Relaxed point defects in HgGeF6 (R-3)

Each is one defect in a periodic cell, named by the atoms that it adds and removes. Nearby atoms may have rearranged, and its site needn't be the most stable one. Unless it was free, the lattice is the bulk crystal's, which may come from another functional.

F in place of one Ge atom (F49Ge7Hg8, charge +2, atomic moments summing to 1 μB), loosely relaxed in r2SCAN:
64
Lattice="-5.1041 -8.8406 0 -10.2083 0 0 -5.1041 -2.9469 -9.4956" pbc="T T T"
Hg -10.209 -11.779 -9.489
Hg -15.369 -11.618 -9.472
Hg -17.725 -7.536 -9.388
Hg -13.004 -7.393 -9.264
F -14.425 -10.035 -8.316
F -15.16 -7.549 -8.299
F -6.975 -5.628 -8.349
F -11.686 -8.911 -8.188
F -9.204 -4.367 -8.185
F -12.079 -3.16 -8.175
F -6.984 -3.07 -8.159
F -9.413 -10.107 -8.094
F -16.896 -9.37 -8.122
F -9.449 -7.564 -8.136
F -12.029 -5.758 -8.081
F -14.246 -4.506 -8.117
Ge -15.417 -8.954 -7.182
Ge -7.687 -4.414 -7.179
Ge -10.229 -8.838 -7.105
Ge -12.774 -4.436 -7.072
F -13.9 -8.497 -6.326
F -8.359 -5.767 -6.186
F -6.155 -4.495 -6.197
F -15.64 -10.35 -6.071
F -10.957 -10.153 -6.052
F -16.419 -7.938 -6.062
F -11.041 -7.587 -6.091
F -11.271 -4.384 -6.077
F -8.809 -8.785 -5.956
F -13.487 -5.701 -5.98
F -8.381 -3.207 -6.016
F -13.501 -3.121 -6.048
Hg -17.677 -10.208 -4.881
Hg -12.881 -10.126 -4.921
Hg -15.438 -6.15 -4.944
Hg -10.158 -5.891 -4.722
F -5.014 -3.865 -3.719
F -6.255 -3.197 -3.64
F -11.517 -2.895 -3.595
F -11.998 -8.574 -3.458
F -6.994 -6.062 -3.5
F -12.137 -6.013 -3.514
F -14.294 -7.402 -3.432
F -9.304 -4.147 -3.432
F -9.328 -1.571 -3.355
F -6.871 -8.621 -3.316
F -9.143 -7.454 -3.34
F -3.877 -1.746 -2.738
Ge -12.777 -7.301 -2.426
Ge -10.134 -2.915 -2.406
Ge -7.644 -7.299 -2.336
F -3.258 -2.588 -1.778
F -10.983 -4.214 -1.461
F -11.266 -7.163 -1.394
F -13.533 -5.995 -1.393
F -8.434 -5.975 -1.366
F -10.945 -1.657 -1.396
F -13.434 -8.549 -1.307
F -6.153 -7.192 -1.324
F -8.724 -2.927 -1.262
F -8.313 -8.53 -1.158
F -5.597 -4.802 -1.181
F -6.006 -1.259 -1.134
F -5.669 -3.367 -0.99

F in place of one Ge atom (F49Ge7Hg8, charge -2, atomic moments summing to 1 μB), loosely relaxed in r2SCAN:
64
Lattice="-5.1041 -8.8406 0 -10.2083 0 0 -5.1041 -2.9469 -9.4956" pbc="T T T"
Hg -10.217 -11.711 -9.393
Hg -12.732 -7.451 -9.41
Hg -15.357 -11.55 -9.326
F -11.415 -9.011 -8.379
F -7.186 -3.031 -8.449
F -9.123 -10.034 -8.25
F -6.892 -5.566 -8.256
F -14.488 -9.908 -8.148
F -16.668 -8.605 -8.113
F -9.399 -7.473 -8.075
F -9.251 -4.482 -8.122
F -14.249 -4.441 -8.133
F -12.131 -3.071 -8.061
F -14.451 -7.417 -7.994
F -12.032 -5.643 -8.024
Ge -10.046 -8.892 -7.155
Ge -7.689 -4.316 -7.236
Ge -12.814 -4.369 -6.993
Ge -15.248 -8.707 -6.926
F -10.865 -10.307 -6.395
F -6.093 -4.136 -6.422
F -11.052 -7.718 -6.162
F -8.404 -3.027 -6.189
F -16.078 -9.992 -6.067
F -13.738 -8.872 -5.966
F -8.751 -8.821 -5.965
F -8.222 -5.584 -6.045
F -11.291 -4.37 -5.982
F -13.552 -3.108 -5.965
F -15.914 -7.357 -5.928
F -13.55 -5.651 -5.95
Hg -10.192 -6.018 -4.856
Hg -5.297 -5.415 -4.581
Hg -7.196 -1.747 -4.568
F -6.615 -3.769 -3.895
F -5.102 -1.393 -3.836
F -7.205 -6.409 -3.619
F -7.281 -8.964 -3.527
F -12.139 -8.481 -3.547
F -14.352 -7.187 -3.546
F -9.29 -4.338 -3.458
F -3.924 -4.088 -3.473
F -11.417 -3.057 -3.53
Hg -3.18 -2.096 -3.505
F -9.24 -1.767 -3.549
F -12.065 -5.958 -3.402
F -9.429 -7.532 -3.325
Ge -12.906 -7.27 -2.466
Ge -7.84 -7.58 -2.44
Ge -9.956 -2.998 -2.431
F -6.261 -7.601 -1.562
F -13.644 -8.611 -1.481
F -10.715 -1.672 -1.464
F -8.511 -8.873 -1.375
F -13.725 -6.069 -1.386
F -8.47 -2.932 -1.412
F -11.495 -7.237 -1.31
F -8.454 -6.317 -1.303
F -10.634 -4.243 -1.315
F -3.049 -2.708 -1.302
F -6.064 -1.204 -1.256
F -5.786 -4.583 -1.21
F -5.844 -2.868 -1.229
Hg -12.729 -4.4 -0.123

Hg in place of one F atom (F47Ge8Hg9, charge +1), loosely relaxed in r2SCAN:
64
Lattice="-5.1041 -8.8406 0 -10.2083 0 0 -5.1041 -2.9469 -9.4956" pbc="T T T"
Hg -18.827 -10.369 -8.341
F -11.619 -8.886 -8.256
F -14.631 -10.102 -8.185
F -16.897 -8.86 -8.219
F -14.705 -7.548 -8.205
F -6.812 -5.554 -8.156
F -11.987 -3.244 -8.208
F -9.463 -7.52 -8.13
F -11.905 -5.805 -8.117
F -14.165 -4.617 -8.104
F -9.179 -4.596 -8.136
F -7.194 -3.023 -8.119
Ge -15.384 -8.839 -7.137
Ge -10.299 -8.713 -7.051
Ge -12.689 -4.546 -7.081
Ge -7.721 -4.4 -7.066
F -10.946 -10.141 -6.161
F -16.167 -10.137 -6.139
F -13.916 -8.808 -6.083
F -16.176 -7.572 -6.123
F -8.3 -5.782 -6.053
F -11.2 -4.418 -6.073
F -6.225 -4.252 -6.053
F -13.436 -3.184 -6.106
F -8.799 -8.775 -6.012
F -11.103 -7.517 -6.031
F -13.374 -5.778 -5.953
F -8.584 -3.218 -5.999
Hg -5.145 -5.874 -4.769
Hg -7.705 -1.48 -4.725
Hg -10.129 -5.869 -4.635
Hg -2.572 -1.489 -4.571
F -11.961 -8.582 -3.472
F -6.753 -8.525 -3.497
F -7.052 -5.971 -3.461
F -4.589 -1.602 -3.516
F -9.1 -7.518 -3.402
F -14.212 -7.341 -3.394
F -9.285 -4.134 -3.376
F -4.325 -4.142 -3.425
F -11.666 -3.141 -3.436
F -6.681 -3.075 -3.416
F -9.64 -1.58 -3.42
F -12.015 -6.012 -3.349
Ge -12.723 -7.357 -2.368
Ge -7.592 -7.337 -2.403
Ge -10.202 -2.943 -2.38
Ge -5.189 -2.921 -2.408
F -8.14 -8.729 -1.361
F -6.112 -7.194 -1.394
F -3.685 -2.696 -1.399
F -6.01 -1.676 -1.378
F -13.43 -8.659 -1.342
F -11.241 -7.363 -1.307
F -8.476 -6.179 -1.317
F -10.801 -4.301 -1.329
F -5.755 -4.227 -1.291
F -8.778 -2.734 -1.286
F -11.162 -1.779 -1.345
F -13.446 -6.087 -1.245
Hg -7.735 -4.398 -0.071
Hg -2.529 -4.171 -0.107
Hg -4.94 -0.087 -0.093
Hg -0.212 -0.127 0

Hg in place of one F atom (F47Ge8Hg9, charge +2, atomic moments summing to 0.8 μB), relaxed in r2SCAN:
64
Lattice="-5.1041 -8.8406 0 -10.2083 0 0 -5.1041 -2.9469 -9.4956" pbc="T T T"
Hg -5.31 -3.08 -9.472
Hg -18.573 -10.368 -8.451
F -16.856 -8.805 -8.258
F -11.925 -3.31 -8.278
F -14.621 -10.096 -8.183
F -11.726 -8.856 -8.188
F -9.515 -7.761 -8.232
F -14.637 -7.535 -8.178
F -9.169 -4.683 -8.156
F -14.179 -4.56 -8.164
F -7.196 -3.097 -8.162
F -11.965 -5.861 -8.09
F -6.799 -5.631 -8.091
Ge -15.343 -8.823 -7.133
Ge -12.703 -4.541 -7.112
Ge -7.738 -4.451 -7.06
Ge -10.46 -8.609 -6.967
F -8.844 -9.013 -6.253
F -13.434 -3.07 -6.267
F -16.182 -10.129 -6.18
F -11.051 -10.081 -6.158
F -16.157 -7.573 -6.125
F -11.25 -4.387 -6.065
F -8.633 -3.242 -6.051
F -13.903 -8.827 -6.043
F -8.341 -5.804 -6.016
F -13.453 -5.691 -5.957
F -6.261 -4.245 -6.039
F -11.058 -7.369 -5.918
Hg -5.189 -5.869 -4.742
Hg -7.804 -1.55 -4.675
Hg -12.72 -1.539 -4.568
Hg -10.115 -5.666 -4.511
F -6.764 -8.493 -3.572
F -12.024 -8.607 -3.459
F -9.1 -7.457 -3.46
F -6.627 -3.066 -3.469
F -4.516 -1.611 -3.543
F -7.026 -5.938 -3.362
F -4.29 -4.151 -3.417
F -11.601 -3.203 -3.411
F -9.723 -1.475 -3.353
F -14.24 -7.301 -3.332
F -12.023 -6.007 -3.291
F -9.148 -3.981 -3.335
Ge -12.734 -7.372 -2.353
Ge -7.608 -7.369 -2.424
Ge -5.159 -2.913 -2.428
Ge -10.179 -2.885 -2.323
F -8.171 -8.814 -1.479
F -6.136 -7.293 -1.362
F -3.67 -2.708 -1.391
F -5.971 -1.652 -1.421
F -13.483 -8.659 -1.302
F -11.274 -7.416 -1.271
F -8.49 -6.269 -1.278
F -10.667 -4.313 -1.309
F -5.77 -4.208 -1.313
F -11.223 -1.826 -1.275
F -8.761 -2.601 -1.241
F -13.435 -6.116 -1.147
Hg -7.767 -4.393 -0.174
Hg -2.465 -4.125 -0.155
Hg -4.852 -0.108 -0.092

Hg in place of one Ge atom (F48Ge7Hg9, charge -2), loosely relaxed in r2SCAN:
64
Lattice="-5.1041 -8.8406 0 -10.2083 0 0 -5.1041 -2.9469 -9.4956" pbc="T T T"
Hg -5.103 -2.949 -9.414
F -9.369 -9.956 -8.297
F -14.144 -4.598 -8.304
F -7.107 -3.113 -8.297
F -14.594 -10.144 -8.167
F -16.803 -8.834 -8.166
F -14.568 -7.576 -8.177
F -11.726 -8.927 -8.097
F -6.817 -5.667 -8.109
F -12.077 -3.069 -8.111
F -9.612 -7.411 -8.03
F -11.817 -5.654 -8.043
F -9.186 -4.6 -8.049
Ge -15.317 -8.851 -7.124
Ge -10.215 -8.84 -7.117
Ge -12.753 -4.421 -7.126
Ge -7.654 -4.407 -7.126
F -10.811 -10.265 -6.198
F -6.122 -4.219 -6.202
F -13.69 -3.186 -6.213
F -16.072 -10.115 -6.066
F -13.835 -8.859 -6.077
F -8.701 -8.75 -6.137
F -16.046 -7.551 -6.085
F -13.43 -5.774 -6.144
F -8.492 -3.151 -6.14
F -8.2 -5.705 -5.955
F -11.058 -7.722 -5.938
F -11.365 -4.244 -5.947
Hg -10.205 -5.896 -4.832
Hg -12.677 -10.295 -4.708
Hg -5.162 -5.832 -4.734
Hg -2.598 -1.559 -4.712
F -3.981 -4.374 -3.76
F -6.917 -3.215 -3.742
F -4.452 -1.259 -3.739
F -6.829 -8.497 -3.526
F -14.146 -7.517 -3.529
F -9.659 -1.667 -3.521
F -9.148 -7.377 -3.412
F -12.015 -6.064 -3.409
F -9.47 -4.235 -3.412
F -11.864 -8.608 -3.322
F -7.023 -5.972 -3.333
F -11.753 -3.096 -3.317
Ge -12.761 -7.357 -2.376
Ge -7.654 -7.37 -2.377
Hg -5.11 -2.965 -2.375
Ge -10.22 -2.948 -2.372
F -8.287 -8.769 -1.422
F -13.658 -6.108 -1.429
F -8.687 -2.798 -1.427
F -13.502 -8.654 -1.341
F -6.161 -7.366 -1.344
F -10.965 -1.658 -1.334
F -11.376 -7.207 -1.221
F -8.483 -6.243 -1.23
F -10.776 -4.229 -1.224
F -5.774 -4.649 -0.99
F -3.311 -2.688 -1.002
F -6.249 -1.533 -1.015
Hg -5.053 -0.075 -0.051
Hg -2.64 -4.433 -0.017
Hg -7.633 -4.335 -0.03

Hg in place of one Ge atom (F48Ge7Hg9, charge -1, atomic moments summing to 1 μB), loosely relaxed in r2SCAN:
64
Lattice="-5.1041 -8.8406 0 -10.2083 0 0 -5.1041 -2.9469 -9.4956" pbc="T T T"
Hg -7.672 -7.401 -9.487
Hg -10.147 -2.96 -9.491
Hg -5.106 -2.946 -9.435
F -9.373 -9.984 -8.264
F -14.171 -4.576 -8.266
F -7.083 -3.109 -8.265
F -14.509 -10.081 -8.174
F -16.804 -8.921 -8.165
F -11.704 -8.892 -8.159
F -14.654 -7.522 -8.167
F -9.574 -7.442 -8.058
F -11.87 -5.678 -8.075
F -6.823 -5.665 -8.121
F -9.185 -4.57 -8.067
F -12.077 -3.09 -8.136
Ge -15.319 -8.846 -7.125
Ge -10.215 -8.839 -7.122
Ge -12.759 -4.421 -7.125
Ge -7.655 -4.414 -7.122
F -10.854 -10.235 -6.184
F -6.126 -4.261 -6.176
F -13.649 -3.165 -6.175
F -15.987 -10.168 -6.081
F -13.837 -8.767 -6.082
F -8.726 -8.784 -6.084
F -16.131 -7.61 -6.076
F -13.443 -5.754 -6.115
F -8.488 -3.164 -6.123
F -11.057 -7.693 -5.98
F -8.226 -5.721 -5.979
F -11.347 -4.269 -5.983
Hg -10.204 -5.897 -4.811
Hg -5.17 -5.892 -4.77
Hg -12.75 -10.273 -4.745
Hg -12.734 -1.539 -4.747
F -4.074 -4.359 -3.692
F -6.898 -3.151 -3.727
F -4.449 -1.419 -3.623
F -6.84 -8.538 -3.498
F -14.174 -7.504 -3.501
F -9.656 -1.645 -3.496
F -9.143 -7.41 -3.411
F -12.04 -6.066 -3.42
F -7.012 -5.99 -3.356
F -9.462 -4.214 -3.429
F -11.885 -8.619 -3.342
F -11.753 -3.072 -3.333
Ge -12.76 -7.363 -2.375
Ge -7.655 -7.367 -2.375
Hg -5.109 -2.955 -2.378
Ge -10.215 -2.946 -2.374
F -8.298 -8.744 -1.395
F -13.634 -6.109 -1.406
F -8.677 -2.82 -1.415
F -13.479 -8.661 -1.329
F -6.166 -7.326 -1.34
F -8.471 -6.197 -1.254
F -10.773 -4.248 -1.252
F -10.967 -1.679 -1.318
F -11.344 -7.227 -1.249
F -5.77 -4.485 -1.123
F -6.147 -1.546 -1.066
F -3.327 -2.743 -1.018
Hg -7.697 -4.351 -0.002

Ge in place of one F atom (F47Ge9Hg8, charge +1), loosely relaxed in r2SCAN:
64
Lattice="-5.1041 -8.8406 0 -10.2083 0 0 -5.1041 -2.9469 -9.4956" pbc="T T T"
Hg -12.732 -7.37 -9.462
Hg -9.921 -2.975 -9.473
Ge -19.281 -10.557 -8.714
F -11.439 -8.894 -8.288
F -12.678 -2.793 -8.254
F -16.815 -8.862 -8.179
F -14.642 -7.498 -8.181
F -9.296 -7.48 -8.217
F -12.175 -5.415 -8.239
F -14.539 -10.047 -8.145
F -6.83 -5.517 -8.073
F -9.233 -4.601 -8.128
F -7.267 -3.013 -8.06
F -14.5 -4.595 -7.659
Ge -15.337 -8.792 -7.107
Ge -10.006 -8.787 -7.137
Ge -12.901 -4.379 -6.957
Ge -7.779 -4.376 -7.017
F -11.259 -4.125 -6.31
F -10.909 -7.501 -6.241
F -16.058 -10.076 -6.065
F -10.765 -10.095 -6.116
F -13.858 -8.728 -6.056
F -16.117 -7.492 -6.116
F -8.602 -8.721 -6.005
F -8.436 -5.745 -6.043
F -8.715 -3.189 -5.989
F -6.373 -4.202 -5.89
F -13.546 -3.062 -5.9
F -13.187 -5.689 -5.737
Hg -7.608 -1.549 -4.867
Hg -10.413 -5.841 -4.775
Hg -5.121 -5.887 -4.728
Hg -2.461 -1.398 -4.482
F -11.856 -8.491 -3.787
F -11.609 -3.33 -3.652
F -6.737 -8.363 -3.54
F -9.118 -7.351 -3.468
F -7.055 -5.825 -3.505
F -9.587 -1.759 -3.486
F -9.29 -4.348 -3.44
F -4.372 -4.171 -3.401
F -4.479 -1.604 -3.41
F -6.668 -2.934 -3.281
F -14.202 -7.375 -3.193
F -12.114 -6.028 -3.099
Ge -10.211 -3.132 -2.501
Ge -12.605 -7.611 -2.412
Ge -7.634 -7.178 -2.448
Ge -5.131 -2.915 -2.335
F -13.133 -9.088 -1.624
F -11.326 -1.981 -1.586
F -8.147 -8.64 -1.468
F -11.116 -7.535 -1.387
F -6.176 -6.999 -1.441
F -10.876 -4.456 -1.431
F -3.587 -2.852 -1.372
F -8.535 -6.074 -1.321
F -8.91 -2.894 -1.273
F -5.742 -4.225 -1.243
F -5.825 -1.673 -1.214
F -13.409 -6.707 -0.709
Hg -10.46 -0.412 -0.36
Hg -12.587 -4.232 -0.029

Ge in place of one F atom (F47Ge9Hg8, charge +3), loosely relaxed in r2SCAN:
64
Lattice="-5.1041 -8.8406 0 -10.2083 0 0 -5.1041 -2.9469 -9.4956" pbc="T T T"
Ge -18.398 -10.25 -8.743
F -16.937 -9.033 -8.272
F -9.423 -7.905 -8.283
F -14.721 -7.691 -8.265
F -12.074 -5.514 -8.297
F -12.069 -2.931 -8.262
F -11.687 -8.842 -8.163
F -9.025 -4.81 -8.186
F -14.295 -4.237 -8.212
F -14.634 -10.236 -8.14
F -6.619 -5.61 -8.057
F -7.15 -3.099 -8.087
Ge -15.316 -8.929 -7.111
Ge -12.83 -4.372 -7.138
Ge -7.643 -4.498 -7.021
Ge -10.408 -8.63 -6.948
F -8.817 -9.024 -6.232
F -16.149 -7.637 -6.186
F -13.559 -5.684 -6.162
F -11.312 -4.322 -6.191
F -13.514 -3.023 -6.162
F -16.116 -10.168 -6.074
F -11.054 -10.046 -6.102
F -13.848 -8.843 -6.07
F -11.002 -7.283 -6.029
F -8.242 -5.894 -6.038
F -6.223 -4.25 -5.953
F -8.664 -3.372 -6.036
Hg -5.144 -5.962 -4.735
Hg -7.849 -1.635 -4.717
Hg -10.098 -5.58 -4.645
Hg -2.54 -1.488 -4.504
F -11.554 -3.253 -3.555
F -4.578 -1.624 -3.553
F -6.751 -8.454 -3.528
F -9.083 -7.359 -3.478
F -12.07 -8.716 -3.418
F -4.352 -4.181 -3.408
F -6.705 -3.069 -3.404
F -11.989 -6.067 -3.347
F -6.945 -5.909 -3.332
F -9.133 -4.056 -3.283
F -9.693 -1.519 -3.275
F -14.218 -7.288 -3.148
Ge -12.624 -7.404 -2.359
Ge -7.621 -7.305 -2.415
Ge -5.201 -2.922 -2.432
Ge -10.23 -2.974 -2.343
F -8.169 -8.748 -1.454
F -10.812 -4.387 -1.363
F -3.698 -2.68 -1.424
F -11.378 -1.928 -1.373
F -5.997 -1.644 -1.405
F -11.168 -7.487 -1.303
F -6.129 -7.269 -1.315
F -8.465 -6.201 -1.264
F -5.761 -4.189 -1.259
F -13.414 -8.529 -1.068
F -8.93 -2.655 -1.131
F -13.223 -6.136 -0.978
Hg -0.377 -0.207 -0.16
Hg -7.736 -4.362 -0.112
Hg -2.474 -3.975 -0.085
Hg -4.838 -0.247 -0.041

Ge in place of one F atom (F47Ge9Hg8, charge -1), loosely relaxed in r2SCAN:
64
Lattice="-5.1041 -8.8406 0 -10.2083 0 0 -5.1041 -2.9469 -9.4956" pbc="T T T"
Hg -9.798 -2.971 -9.46
Hg -12.74 -7.314 -9.449
Hg -5.434 -3.023 -9.414
Ge -18.758 -10.584 -8.494
F -11.695 -8.905 -8.266
F -14.535 -9.905 -8.215
F -16.804 -8.686 -8.221
F -9.421 -7.489 -8.167
F -13.896 -4.872 -8.24
F -11.699 -3.488 -8.225
F -14.658 -7.371 -8.115
F -6.865 -5.485 -8.15
F -7.59 -3.022 -8.052
F -9.308 -4.769 -8.045
F -11.72 -6.009 -7.799
Ge -10.121 -9.046 -7.21
Ge -15.359 -8.71 -7.134
Ge -12.585 -4.6 -7.082
Ge -7.843 -4.467 -7
F -13.445 -3.101 -6.432
F -16.055 -10.077 -6.172
F -10.999 -10.34 -6.102
F -10.929 -7.83 -6.114
F -16.189 -7.498 -6.068
F -13.92 -8.669 -6.03
F -8.321 -5.901 -6.02
F -6.318 -4.256 -6.034
F -11.251 -4.373 -5.888
F -8.706 -3.365 -5.854
F -8.653 -8.858 -5.836
F -13.406 -5.652 -5.838
Hg -12.778 -10.306 -4.809
Hg -10.297 -6.158 -4.762
Hg -5.188 -5.855 -4.686
Hg -7.586 -10.238 -4.564
F -11.843 -8.423 -3.651
F -7.183 -5.785 -3.559
F -9.594 -1.796 -3.566
F -6.668 -8.306 -3.497
F -11.786 -3.111 -3.514
F -4.609 -1.529 -3.543
F -9.079 -7.51 -3.354
F -14.152 -7.297 -3.388
F -9.573 -4.378 -3.408
F -4.367 -4.07 -3.427
F -6.709 -2.986 -3.275
F -12.021 -5.95 -3.176
Ge -12.657 -7.437 -2.356
Ge -7.571 -7.15 -2.417
Ge -10.282 -3.048 -2.436
Ge -5.156 -2.8 -2.385
F -13.3 -8.905 -1.618
F -6.096 -6.783 -1.514
F -3.576 -2.582 -1.489
F -11.135 -1.774 -1.52
F -8.81 -2.982 -1.391
F -7.983 -8.571 -1.332
F -11.172 -7.473 -1.303
F -8.534 -6.054 -1.341
F -11.02 -4.275 -1.299
F -5.876 -1.544 -1.303
F -5.628 -4.079 -1.204
F -13.469 -6.357 -1.069
Hg -2.689 -4.172 -0.063

Ge in place of one F atom (F47Ge9Hg8, charge +2, atomic moments summing to 0.8 μB), loosely relaxed in r2SCAN:
64
Lattice="-5.1041 -8.8406 0 -10.2083 0 0 -5.1041 -2.9469 -9.4956" pbc="T T T"
Hg -10.699 -11.66 -9.289
Ge -18.505 -10.651 -9.008
F -9.504 -8.073 -8.367
F -12.079 -3.186 -8.322
F -14.642 -10.14 -8.213
F -16.892 -8.915 -8.241
F -14.683 -7.579 -8.211
F -6.771 -5.546 -8.161
F -11.803 -8.815 -8.085
F -12.001 -5.761 -8.088
F -9.254 -4.882 -8.089
F -14.246 -4.555 -8.098
F -7.54 -3.085 -8.028
Ge -15.367 -8.865 -7.155
Ge -12.816 -4.527 -7.055
Ge -7.797 -4.58 -7.021
Ge -10.436 -8.654 -6.946
F -8.846 -9.024 -6.229
F -13.509 -3.078 -6.204
F -16.102 -10.169 -6.129
F -11.059 -10.111 -6.133
F -13.89 -8.862 -6.092
F -16.147 -7.597 -6.143
F -8.287 -6.051 -6.096
F -11.316 -4.329 -6.097
F -10.95 -7.308 -5.983
F -6.331 -4.289 -6.022
F -13.473 -5.739 -5.899
F -8.768 -3.549 -5.865
Hg -7.878 -1.643 -4.756
Hg -5.179 -5.938 -4.682
Hg -9.991 -5.514 -4.59
Hg -2.516 -1.489 -4.609
F -6.811 -8.406 -3.606
F -11.903 -8.702 -3.546
F -9.149 -7.381 -3.476
F -7.123 -5.843 -3.538
F -4.459 -1.582 -3.456
F -11.902 -6.009 -3.37
F -4.305 -4.154 -3.415
F -11.554 -3.097 -3.441
F -6.613 -2.987 -3.435
F -14.076 -7.365 -3.3
F -9.638 -1.408 -3.296
F -9.16 -3.925 -3.207
Ge -12.498 -7.422 -2.467
Ge -7.64 -7.244 -2.481
Ge -5.133 -2.903 -2.404
Ge -10.208 -2.78 -2.25
F -6.13 -7.054 -1.53
F -8.123 -8.643 -1.419
F -11.053 -7.458 -1.392
F -8.505 -6.103 -1.362
F -3.639 -2.755 -1.353
F -10.779 -4.211 -1.277
F -5.766 -4.199 -1.309
F -11.25 -1.679 -1.292
F -5.919 -1.65 -1.346
F -13.194 -8.662 -1.223
F -13.248 -6.263 -1.116
F -8.808 -2.552 -1.134
Hg -7.757 -4.336 -0.137
Hg -2.493 -4.182 -0.039
Hg -4.767 -0.21 -0.008

Ge in place of one Hg atom (F48Ge9Hg7, charge +2), loosely relaxed in r2SCAN:
64
Lattice="-5.1041 -8.8406 0 -10.2083 0 0 -5.1041 -2.9469 -9.4956" pbc="T T T"
Hg -17.857 -7.369 -9.494
Hg -12.745 -7.374 -9.493
Hg -10.21 -2.955 -9.492
F -14.364 -4.113 -8.457
F -9.67 -10.4 -8.44
F -9.679 -7.744 -8.355
F -8.864 -4.521 -8.352
F -6.568 -3.196 -8.448
F -12.059 -5.431 -8.345
F -14.54 -10.109 -8.162
F -16.785 -8.874 -8.153
F -14.586 -7.545 -8.153
F -11.83 -9.028 -8.136
F -6.682 -5.754 -8.117
F -12.106 -2.921 -8.144
Ge -10.318 -8.934 -7.179
Ge -7.513 -4.478 -7.176
Ge -12.792 -4.275 -7.191
Ge -15.301 -8.845 -7.108
F -8.718 -8.99 -6.389
F -13.633 -5.634 -6.395
F -8.263 -3.054 -6.401
F -13.672 -3.114 -6.152
F -10.883 -10.266 -6.128
F -10.97 -7.665 -6.074
F -8.291 -5.658 -6.051
F -11.377 -4.328 -6.066
F -6.078 -4.298 -6.125
F -15.979 -10.161 -6.048
F -13.823 -8.779 -6.048
F -16.098 -7.601 -6.043
Hg -10.224 -5.884 -4.764
Hg -12.751 -1.492 -4.763
Hg -7.655 -1.482 -4.75
Hg -15.304 -5.9 -4.748
F -12.14 -6.131 -3.457
F -4.297 -4.197 -3.459
F -6.571 -3.017 -3.459
F -4.409 -1.638 -3.454
F -6.779 -8.673 -3.37
F -14.345 -7.497 -3.355
F -9.078 -7.438 -3.443
F -9.446 -4.118 -3.442
F -9.52 -1.518 -3.356
F -12.15 -8.737 -3.115
F -6.79 -6.158 -3.117
F -11.689 -2.792 -3.104
Ge -5.095 -2.95 -2.397
Ge -7.658 -7.508 -2.337
Ge -12.892 -7.32 -2.325
Ge -10.087 -2.859 -2.316
F -8.321 -8.856 -1.365
F -13.715 -6.05 -1.365
F -5.812 -4.251 -1.354
F -8.569 -2.785 -1.368
F -3.617 -2.923 -1.345
F -5.863 -1.685 -1.348
F -11.525 -7.278 -1.169
F -8.352 -6.35 -1.164
F -10.731 -4.056 -1.152
F -10.728 -1.402 -1.05
F -13.824 -8.604 -1.045
F -6.037 -7.689 -1.047
Ge -15.308 -8.837 -0.007
